Relaxed surfaces of Ti2CrGa5 (P4/mmm)

Miller indices refer to the conventional cell with roughly a = 3.9 Å, c = 8.1 Å. A slab's termination, or an adsorbate's site, needn't be the most stable one. Unless it was free, the lattice is the bulk crystal's, which may come from another functional.

A (112) slab (10 Cr, 50 Ga and 20 Ti atoms), relaxed in r2SCAN:
80
Lattice="5.4724 0 0 0 19.4232 0 0 0 23.8248" pbc="T T F"
Ga 1.361 4.024 7.137
Ga 4.112 4.024 7.137
Ga 1.361 13.736 7.137
Ga 4.112 13.736 7.137
Ga 2.736 6.461 7.18
Ga 1.366 8.927 7.214
Ga 4.106 8.927 7.214
Ga 2.736 16.173 7.18
Ga 1.366 18.639 7.214
Ga 4.106 18.639 7.214
Cr 0 1.576 7.319
Cr 0 11.288 7.319
Ti 2.736 1.639 7.453
Ti 2.736 11.351 7.453
Ti 0 6.452 7.571
Ti 0 16.164 7.571
Ti 0 0.035 9.628
Cr 2.736 0.048 9.6
Ga 1.378 2.451 9.583
Ga 4.095 2.451 9.583
Ga 0 4.824 9.618
Ga 1.399 7.384 9.644
Ga 4.073 7.384 9.644
Ti 0 9.746 9.628
Cr 2.736 9.76 9.6
Ga 1.378 12.163 9.583
Ga 4.095 12.163 9.583
Ga 0 14.535 9.618
Ga 1.399 17.096 9.644
Ga 4.073 17.096 9.644
Ti 2.736 4.913 9.745
Ti 2.736 14.625 9.745
Ga 1.359 0.839 11.851
Ga 4.113 0.839 11.851
Ti 0 3.314 11.912
Ga 2.736 3.314 11.912
Cr 0 8.17 11.912
Ti 2.736 8.17 11.912
Ga 1.359 10.55 11.851
Ga 4.113 10.55 11.851
Ti 0 13.026 11.912
Ga 2.736 13.026 11.912
Cr 0 17.881 11.912
Ti 2.736 17.881 11.912
Ga 1.359 5.789 11.973
Ga 4.113 5.789 11.973
Ga 1.359 15.501 11.973
Ga 4.113 15.501 11.973
Ti 2.736 1.715 14.08
Ti 2.736 11.427 14.08
Ga 0 1.804 14.206
Ga 1.378 4.177 14.241
Ga 4.095 4.177 14.241
Ti 0 6.593 14.196
Cr 2.736 6.58 14.225
Ga 1.399 8.955 14.18
Ga 4.073 8.955 14.18
Ga 0 11.516 14.206
Ga 1.378 13.888 14.241
Ga 4.095 13.888 14.241
Ti 0 16.305 14.196
Cr 2.736 16.291 14.225
Ga 1.399 18.667 14.18
Ga 4.073 18.667 14.18
Ti 0 0.176 16.253
Ti 0 9.887 16.253
Ti 2.736 4.989 16.371
Ti 2.736 14.7 16.371
Cr 0 5.052 16.506
Cr 0 14.763 16.506
Ga 2.736 0.167 16.645
Ga 1.366 7.412 16.611
Ga 4.106 7.412 16.611
Ga 2.736 9.878 16.645
Ga 1.366 17.124 16.611
Ga 4.106 17.124 16.611
Ga 1.361 2.604 16.688
Ga 4.112 2.604 16.688
Ga 1.361 12.315 16.688
Ga 4.112 12.315 16.688

A (001) slab (2 Cr, 10 Ga and 4 Ti atoms, net moment 0.8 μB), relaxed in r2SCAN with the first 8 atoms held:
16
Lattice="3.8696 0 0 0 3.8696 0 0 0 28.6665" pbc="T T F"
Ti 0 0 11.361
Cr 1.935 1.935 11.361
Ga 1.935 0 13.294
Ga 0 1.935 13.294
Ti 0 0 15.373
Ga 1.935 1.935 15.373
Ga 1.935 0 17.452
Ga 0 1.935 17.452
Ga 1.935 1.935 7.232
Ti 0 0 7.529
Ga 1.935 0 9.425
Ga 0 1.935 9.425
Ti 0 0 19.356
Cr 1.935 1.935 19.403
Ga 1.935 0 21.318
Ga 0 1.935 21.318

A (113) slab (12 Cr, 60 Ga and 24 Ti atoms, net moment 1.3 μB), relaxed in r2SCAN:
96
Lattice="5.4724 0 0 0 22.9564 0 0 0 26.1752" pbc="T T F"
Ga 0 1.196 7.349
Ti 2.736 1.112 7.637
Ga 1.372 3.506 7.756
Ga 4.101 3.506 7.756
Ga 1.393 15.004 7.752
Ga 4.08 15.004 7.752
Cr 0 17.231 8.181
Cr 2.736 5.738 8.313
Ti 2.736 17.253 8.333
Ti 0 5.787 8.49
Ga 1.331 19.581 8.454
Ga 4.141 19.581 8.454
Ga 1.381 8.132 8.611
Ga 4.092 8.132 8.611
Ga 2.736 21.764 8.954
Ga 0 10.472 9.137
Ti 0 21.973 9.274
Ti 2.736 10.401 9.527
Ga 1.394 12.83 9.538
Ga 4.078 12.83 9.538
Ga 1.347 1.439 9.828
Ga 4.125 1.439 9.828
Ti 0 15.186 10.118
Cr 2.736 15.18 10.133
Cr 0 3.755 10.243
Ti 2.736 3.77 10.267
Ga 1.372 17.573 10.574
Ga 4.101 17.573 10.574
Ga 1.361 6.113 10.723
Ga 4.111 6.113 10.723
Ga 0 19.918 11.037
Ga 2.736 8.398 11.215
Ti 2.736 19.941 11.169
Ti 0 8.462 11.346
Ga 1.387 22.337 11.634
Ga 4.085 22.337 11.634
Ga 1.352 10.845 11.768
Ga 4.121 10.845 11.768
Cr 0 13.179 11.971
Cr 2.736 1.749 12.144
Ti 2.736 13.16 12.074
Ti 0 1.695 12.186
Ga 1.36 15.515 12.454
Ga 4.113 15.515 12.454
Ga 1.377 4.053 12.617
Ga 4.096 4.053 12.617
Ti 0 17.931 13.008
Ga 2.736 17.935 13
Ga 0 6.453 13.175
Ti 2.736 6.457 13.167
Ga 1.359 20.335 13.558
Ga 4.113 20.335 13.558
Ga 1.377 8.874 13.722
Ga 4.096 8.874 13.722
Cr 0 22.639 14.031
Ti 2.736 22.693 13.989
Ti 0 11.228 14.102
Cr 2.736 11.209 14.205
Ga 1.384 13.543 14.408
Ga 4.088 13.543 14.408
Ga 1.349 2.051 14.542
Ga 4.123 2.051 14.542
Ti 2.736 15.926 14.83
Ti 0 4.447 15.006
Ga 0 15.991 14.96
Ga 2.736 4.47 15.138
Ga 1.375 18.275 15.453
Ga 4.097 18.275 15.453
Ga 1.365 6.815 15.601
Ga 4.108 6.815 15.601
Ti 0 20.618 15.909
Cr 2.736 20.634 15.932
Cr 0 9.208 16.042
Ti 2.736 9.203 16.057
Ga 1.389 22.949 16.347
Ga 4.083 22.949 16.347
Ga 1.342 11.558 16.637
Ga 4.131 11.558 16.637
Ti 0 13.987 16.649
Ti 2.736 2.416 16.901
Ga 2.736 13.916 17.038
Ga 0 2.624 17.221
Ga 1.355 16.256 17.564
Ga 4.117 16.256 17.564
Ga 1.405 4.807 17.722
Ga 4.068 4.807 17.722
Ti 2.736 18.601 17.685
Ti 0 7.136 17.842
Cr 0 18.65 17.862
Cr 2.736 7.157 17.994
Ga 1.344 9.384 18.423
Ga 4.129 9.384 18.423
Ga 1.364 20.882 18.42
Ga 4.108 20.882 18.42
Ti 0 0.32 18.538
Ga 2.736 0.236 18.826

A (100) slab (6 Cr, 30 Ga and 12 Ti atoms), relaxed in r2SCAN with the first 16 atoms held:
48
Lattice="3.8696 0 0 0 16.0459 0 0 0 24.374" pbc="T T F"
Ti 0 0 11.22
Ga 1.935 1.932 11.22
Ti 0 4.011 11.22
Ga 1.935 6.091 11.22
Ti 0 8.023 11.22
Ga 1.935 9.955 11.22
Ti 0 12.034 11.22
Ga 1.935 14.114 11.22
Cr 1.935 0 13.154
Ga 0 1.932 13.154
Ga 1.935 4.011 13.154
Ga 0 6.091 13.154
Cr 1.935 8.023 13.154
Ga 0 9.955 13.154
Ga 1.935 12.034 13.154
Ga 0 14.114 13.154
Ga 1.935 2.038 7.233
Ga 1.935 5.985 7.233
Ga 1.935 10.061 7.233
Ga 1.935 14.008 7.233
Ti 0 0 7.386
Ti 0 8.023 7.386
Ti 0 4.011 7.481
Ti 0 12.034 7.481
Cr 1.935 0 9.202
Ga 0 1.939 9.245
Ga 0 6.084 9.245
Cr 1.935 8.023 9.202
Ga 0 9.962 9.245
Ga 0 14.107 9.245
Ga 1.935 4.011 9.305
Ga 1.935 12.034 9.305
Ti 0 4.011 14.99
Ti 0 12.034 14.99
Ti 0 0 15.168
Ga 1.935 1.976 15.178
Ga 1.935 6.047 15.178
Ti 0 8.023 15.168
Ga 1.935 9.999 15.178
Ga 1.935 14.07 15.178
Ga 0 2.058 17.141
Ga 0 5.965 17.141
Ga 0 10.081 17.141
Ga 0 13.988 17.141
Ga 1.935 4.011 17.169
Ga 1.935 12.034 17.169
Cr 1.935 0 17.255
Cr 1.935 8.023 17.255
